Relaxed point defects in AgScO2 (R-3m)

Each is one defect in a periodic cell, named by the atoms that it adds and removes. Nearby atoms may have rearranged, and its site needn't be the most stable one. Unless it was free, the lattice is the bulk crystal's, which may come from another functional.

Cd in place of one Ag atom (Ag31CdO64Sc32, charge +1), relaxed in r2SCAN:
128
Lattice="-12.8159 0 0 -6.4079 -11.0989 0 -6.4079 -3.6996 12.4022" pbc="T T T"
Ag -14.414 -8.322 0.002
Ag -11.219 -8.321 0.002
Ag -8.021 -8.305 0
Ag -4.796 -8.305 -0.001
Ag -12.816 -5.556 0.002
Ag -9.612 -5.55 0
Ag -3.204 -5.549 -0.001
Ag -11.203 -2.795 0
Ag -1.613 -2.795 -0.001
Ag -9.59 -0.001 -0.001
Ag -6.408 0 0
Ag -3.226 0 0
O -19.224 -11.099 2.041
O -16.036 -11.105 2.06
O -12.816 -11.099 2.066
O -9.597 -11.104 2.06
O -17.634 -8.336 2.059
O -14.422 -8.327 2.07
O -11.211 -8.327 2.07
O -7.998 -8.335 2.061
O -16.02 -5.55 2.066
O -9.613 -5.551 2.066
O -6.408 -5.552 2.065
O -12.816 -5.547 2.07
O -14.415 -2.76 2.06
O -11.217 -2.76 2.061
O -8.012 -2.775 2.065
O -4.805 -2.775 2.065
Sc -16.02 -9.249 3.097
Sc -12.816 -9.249 3.102
Sc -9.613 -9.249 3.098
Sc -6.408 -9.231 3.134
Sc -14.418 -6.475 3.102
Sc -11.215 -6.475 3.102
Sc -8.011 -6.472 3.093
Sc -4.805 -6.472 3.093
Sc -12.816 -3.701 3.098
Sc -9.61 -3.703 3.093
Sc -6.408 -3.7 3.095
Sc -3.206 -3.702 3.093
Sc -11.199 -0.934 3.134
Sc -8.008 -0.926 3.093
Sc -4.809 -0.926 3.093
Sc -1.618 -0.935 3.132
O -17.629 -10.178 4.13
O -14.425 -10.178 4.125
O -11.209 -10.178 4.126
O -8.003 -10.178 4.128
O -16.027 -7.403 4.125
O -12.816 -7.4 4.129
O -9.606 -7.403 4.126
O -6.408 -7.398 4.128
O -14.418 -4.618 4.125
O -11.214 -4.618 4.126
O -8.012 -4.626 4.123
O -4.804 -4.626 4.122
O -9.611 -1.851 4.128
O -3.206 -1.851 4.128
O -12.816 -1.842 4.129
O -6.409 -1.848 4.122
Ag -19.224 -12.948 6.206
Ag -20.825 -10.175 6.206
Ag -17.623 -10.175 6.207
Ag -14.419 -10.177 6.2
Ag -11.212 -10.177 6.201
Ag -16.022 -7.4 6.2
Ag -12.816 -7.4 6.201
Ag -9.609 -7.4 6.201
Ag -6.408 -7.4 6.201
Ag -14.419 -4.622 6.201
Ag -11.213 -4.623 6.201
Ag -8.009 -4.625 6.196
Ag -4.807 -4.625 6.195
Ag -9.612 -1.85 6.201
Ag -6.409 -1.851 6.195
Ag -3.204 -1.85 6.2
O -19.224 -12.952 8.279
O -12.816 -12.957 8.272
O -22.426 -12.948 8.273
O -16.022 -12.949 8.273
O -20.828 -10.173 8.279
O -17.62 -10.174 8.279
O -14.418 -10.182 8.276
O -11.214 -10.182 8.276
O -19.224 -7.402 8.273
O -16.026 -7.397 8.276
O -12.816 -7.4 8.272
O -9.606 -7.397 8.276
O -17.629 -4.621 8.272
O -14.424 -4.622 8.276
O -11.208 -4.622 8.276
O -8.003 -4.621 8.273
Sc -20.823 -13.874 9.308
Sc -17.625 -13.874 9.308
Sc -22.426 -11.097 9.308
Sc -19.225 -11.099 9.306
Sc -16.022 -11.097 9.308
Sc -12.817 -11.098 9.304
Sc -20.827 -8.327 9.308
Sc -17.621 -8.327 9.308
Sc -14.418 -8.324 9.299
Sc -11.215 -8.324 9.299
Sc -16.019 -5.551 9.304
Sc -12.816 -5.55 9.299
Sc -9.613 -5.55 9.304
Sc -6.408 -5.568 9.269
Sc -8.026 -2.766 9.269
Sc -4.79 -2.766 9.265
O -20.828 -12.025 10.336
O -17.621 -12.025 10.336
O -14.415 -12.04 10.341
O -11.218 -12.04 10.34
O -12.816 -9.253 10.331
O -19.224 -9.248 10.336
O -16.02 -9.249 10.335
O -9.613 -9.249 10.335
O -17.634 -6.464 10.341
O -14.422 -6.473 10.331
O -11.211 -6.473 10.331
O -7.998 -6.464 10.341
O -16.036 -3.695 10.34
O -12.817 -3.7 10.335
O -9.597 -3.694 10.341
O -6.408 -3.7 10.359
Cd -25.625 -14.795 12.401
Ag -12.816 -9.243 12.399
Ag -14.413 -6.478 12.399
Ag -11.218 -6.477 12.4

Cd in place of one Ag atom (Ag31CdO64Sc32, charge -1), relaxed in r2SCAN:
128
Lattice="-12.8159 0 0 -6.4079 -11.0989 0 -6.4079 -3.6996 12.4022" pbc="T T T"
Ag -16.166 -11.097 -0.001
Ag -9.465 -11.097 0
Cd -6.401 -11.078 -0.001
Ag -7.941 -8.44 -0.001
Ag -14.438 -8.334 0.016
Ag -11.193 -8.334 0.016
Ag -12.815 -5.526 0.016
Ag -9.611 -5.55 0
Ag -3.204 -5.55 0
Ag -11.28 -2.655 0
Ag -1.529 -2.648 0.001
Ag -6.408 0.001 0
O -6.408 -5.564 2.044
O -8.022 -2.767 2.045
O -4.793 -2.768 2.044
O -16.045 -11.104 2.104
O -12.816 -11.09 2.063
O -9.585 -11.104 2.104
O -17.637 -8.342 2.105
O -14.421 -8.326 2.079
O -11.21 -8.326 2.079
O -7.992 -8.344 2.102
O -16.012 -5.554 2.062
O -9.62 -5.554 2.062
O -12.815 -5.546 2.079
O -14.409 -2.749 2.103
O -11.222 -2.748 2.101
O -19.224 -11.1 2.338
Sc -6.407 -3.7 3.05
Sc -16.024 -9.252 3.108
Sc -9.606 -9.252 3.108
Sc -12.816 -9.25 3.104
Sc -14.418 -6.474 3.105
Sc -11.213 -6.474 3.106
Sc -8.01 -6.484 3.081
Sc -4.806 -6.484 3.083
Sc -12.816 -3.694 3.107
Sc -9.62 -3.695 3.081
Sc -3.196 -3.695 3.081
Sc -8.018 -0.92 3.083
Sc -4.798 -0.92 3.081
Sc -20.816 -12.018 3.201
Sc -17.631 -12.017 3.2
Sc -19.223 -9.26 3.199
O -14.406 -10.177 4.132
O -11.225 -10.178 4.131
O -16.017 -7.387 4.132
O -12.816 -7.399 4.133
O -9.614 -7.388 4.131
O -6.409 -7.361 4.146
O -14.426 -4.632 4.131
O -11.205 -4.631 4.131
O -8.002 -4.62 4.078
O -4.814 -4.62 4.078
O -9.578 -1.871 4.146
O -6.408 -1.859 4.078
O -3.239 -1.87 4.145
O -17.571 -10.145 4.218
O -8.06 -10.145 4.218
O -12.816 -1.909 4.218
Ag -12.816 -12.926 6.132
Ag -17.601 -4.638 6.132
Ag -8.029 -4.636 6.132
Ag -14.417 -10.17 6.201
Ag -11.215 -10.169 6.2
Ag -16.018 -7.398 6.201
Ag -12.816 -7.398 6.201
Ag -9.614 -7.399 6.201
Ag -6.408 -7.399 6.202
Ag -14.416 -4.628 6.201
Ag -11.215 -4.626 6.201
Ag -9.612 -1.85 6.201
Ag -3.204 -1.85 6.2
Ag -17.603 -10.16 6.27
Ag -8.029 -10.159 6.27
Ag -12.815 -1.872 6.269
O -12.815 -12.89 8.183
O -17.571 -4.653 8.183
O -8.061 -4.653 8.184
O -22.392 -12.928 8.255
O -19.223 -12.938 8.323
O -16.054 -12.927 8.255
O -20.817 -10.176 8.324
O -17.629 -10.177 8.324
O -14.427 -10.165 8.27
O -11.204 -10.164 8.269
O -19.223 -7.437 8.257
O -16.018 -7.41 8.272
O -12.815 -7.398 8.269
O -9.613 -7.409 8.271
O -14.405 -4.62 8.27
O -11.225 -4.62 8.271
Sc -6.408 -5.537 9.202
Sc -8 -2.78 9.201
Sc -4.815 -2.779 9.2
Sc -20.834 -13.877 9.32
Sc -17.613 -13.877 9.32
Sc -16.011 -11.102 9.32
Sc -12.815 -11.104 9.292
Sc -9.62 -11.102 9.319
Sc -17.621 -8.313 9.322
Sc -14.418 -8.323 9.296
Sc -11.213 -8.323 9.297
Sc -8.01 -8.313 9.321
Sc -16.024 -5.545 9.294
Sc -12.815 -5.547 9.297
Sc -9.607 -5.545 9.295
Sc -19.223 -11.097 9.352
O -6.408 -3.701 10.063
O -14.409 -12.047 10.298
O -11.222 -12.046 10.295
O -12.816 -9.252 10.322
O -16.011 -9.243 10.339
O -9.619 -9.244 10.339
O -17.639 -6.452 10.301
O -14.421 -6.471 10.323
O -11.211 -6.471 10.323
O -7.992 -6.453 10.301
O -16.045 -3.693 10.297
O -12.816 -3.706 10.339
O -9.586 -3.693 10.299
O -20.838 -12.029 10.357
O -17.609 -12.029 10.357
O -19.223 -9.234 10.358
Ag -11.287 -12.15 12.401
Ag -12.816 -9.272 12.385
Ag -14.437 -6.462 12.386
Ag -11.193 -6.462 12.385

Cd in place of one Ag atom (Ag31CdO64Sc32, atomic moments summing to 0.7 μB), relaxed in r2SCAN:
128
Lattice="-12.8159 0 0 -6.4079 -11.0989 0 -6.4079 -3.6996 12.4022" pbc="T T T"
Cd -19.208 -11.091 0
Ag -7.988 -8.363 0
Ag -4.831 -8.367 0
Ag -14.422 -8.327 0.007
Ag -11.209 -8.327 0.007
Ag -12.816 -5.544 0.007
Ag -9.612 -5.55 0
Ag -3.204 -5.55 0
Ag -14.392 -2.733 0.001
Ag -11.235 -2.736 0.001
Ag -9.659 -0.001 0
Ag -6.408 0 0
Ag -3.155 0.001 0
O -16.034 -11.104 2.08
O -12.816 -11.095 2.065
O -9.598 -11.103 2.079
O -17.632 -8.335 2.08
O -14.418 -8.325 2.073
O -11.214 -8.325 2.073
O -8 -8.335 2.079
O -16.016 -5.553 2.065
O -12.816 -5.55 2.073
O -9.616 -5.552 2.065
O -6.408 -5.555 2.058
O -14.414 -2.762 2.08
O -11.218 -2.762 2.08
O -8.014 -2.773 2.058
O -4.802 -2.773 2.058
O -19.226 -11.1 2.189
Sc -12.816 -9.25 3.104
Sc -16.019 -9.25 3.101
Sc -9.613 -9.25 3.101
Sc -14.418 -6.475 3.104
Sc -11.213 -6.475 3.105
Sc -8.01 -6.476 3.09
Sc -4.806 -6.476 3.091
Sc -12.816 -3.701 3.101
Sc -9.613 -3.7 3.091
Sc -6.408 -3.7 3.082
Sc -3.203 -3.7 3.091
Sc -8.011 -0.924 3.091
Sc -4.805 -0.924 3.09
Sc -20.83 -12.026 3.159
Sc -17.62 -12.026 3.16
Sc -19.225 -9.247 3.159
O -14.415 -10.177 4.129
O -11.217 -10.177 4.128
O -16.021 -7.397 4.128
O -12.816 -7.4 4.131
O -9.61 -7.396 4.128
O -6.408 -7.378 4.138
O -14.422 -4.626 4.129
O -11.21 -4.625 4.129
O -8.008 -4.623 4.11
O -4.808 -4.624 4.11
O -9.593 -1.861 4.139
O -6.408 -1.853 4.11
O -3.225 -1.862 4.139
O -17.6 -10.162 4.166
O -8.034 -10.161 4.166
O -12.817 -1.877 4.166
Ag -12.815 -12.936 6.175
Ag -17.613 -10.169 6.228
Ag -14.418 -10.174 6.201
Ag -11.214 -10.173 6.201
Ag -8.021 -10.168 6.228
Ag -16.02 -7.399 6.201
Ag -12.816 -7.399 6.201
Ag -9.612 -7.4 6.201
Ag -6.408 -7.4 6.201
Ag -17.61 -4.631 6.175
Ag -14.418 -4.625 6.201
Ag -11.214 -4.625 6.202
Ag -8.019 -4.631 6.175
Ag -12.817 -1.862 6.228
Ag -9.612 -1.85 6.201
Ag -3.204 -1.85 6.201
O -12.815 -12.922 8.236
O -17.598 -4.637 8.237
O -8.032 -4.638 8.238
O -22.407 -12.937 8.263
O -19.223 -12.946 8.293
O -16.039 -12.938 8.263
O -20.822 -10.175 8.293
O -17.623 -10.175 8.293
O -14.421 -10.173 8.274
O -11.21 -10.173 8.274
O -19.223 -7.421 8.264
O -16.021 -7.403 8.274
O -12.815 -7.399 8.272
O -9.61 -7.403 8.274
O -14.414 -4.622 8.274
O -11.215 -4.622 8.274
Sc -6.407 -5.553 9.244
Sc -8.012 -2.772 9.243
Sc -4.801 -2.772 9.242
Sc -20.826 -13.875 9.312
Sc -17.62 -13.874 9.312
Sc -22.429 -11.099 9.312
Sc -19.223 -11.099 9.321
Sc -16.018 -11.1 9.312
Sc -12.815 -11.098 9.301
Sc -20.825 -8.322 9.312
Sc -17.621 -8.322 9.312
Sc -14.418 -8.324 9.298
Sc -11.213 -8.324 9.298
Sc -16.019 -5.55 9.302
Sc -12.815 -5.549 9.299
Sc -9.612 -5.55 9.302
O -6.407 -3.7 10.212
O -20.829 -12.026 10.344
O -17.617 -12.026 10.345
O -14.413 -12.037 10.324
O -11.217 -12.037 10.322
O -19.223 -9.244 10.345
O -16.015 -9.247 10.337
O -12.816 -9.249 10.329
O -9.615 -9.246 10.337
O -17.631 -6.463 10.324
O -14.418 -6.474 10.329
O -11.213 -6.474 10.329
O -7.999 -6.463 10.324
O -16.033 -3.696 10.322
O -12.815 -3.704 10.337
O -9.597 -3.696 10.323
Ag -12.815 -9.255 12.395
Ag -14.422 -6.471 12.396
Ag -11.209 -6.472 12.396
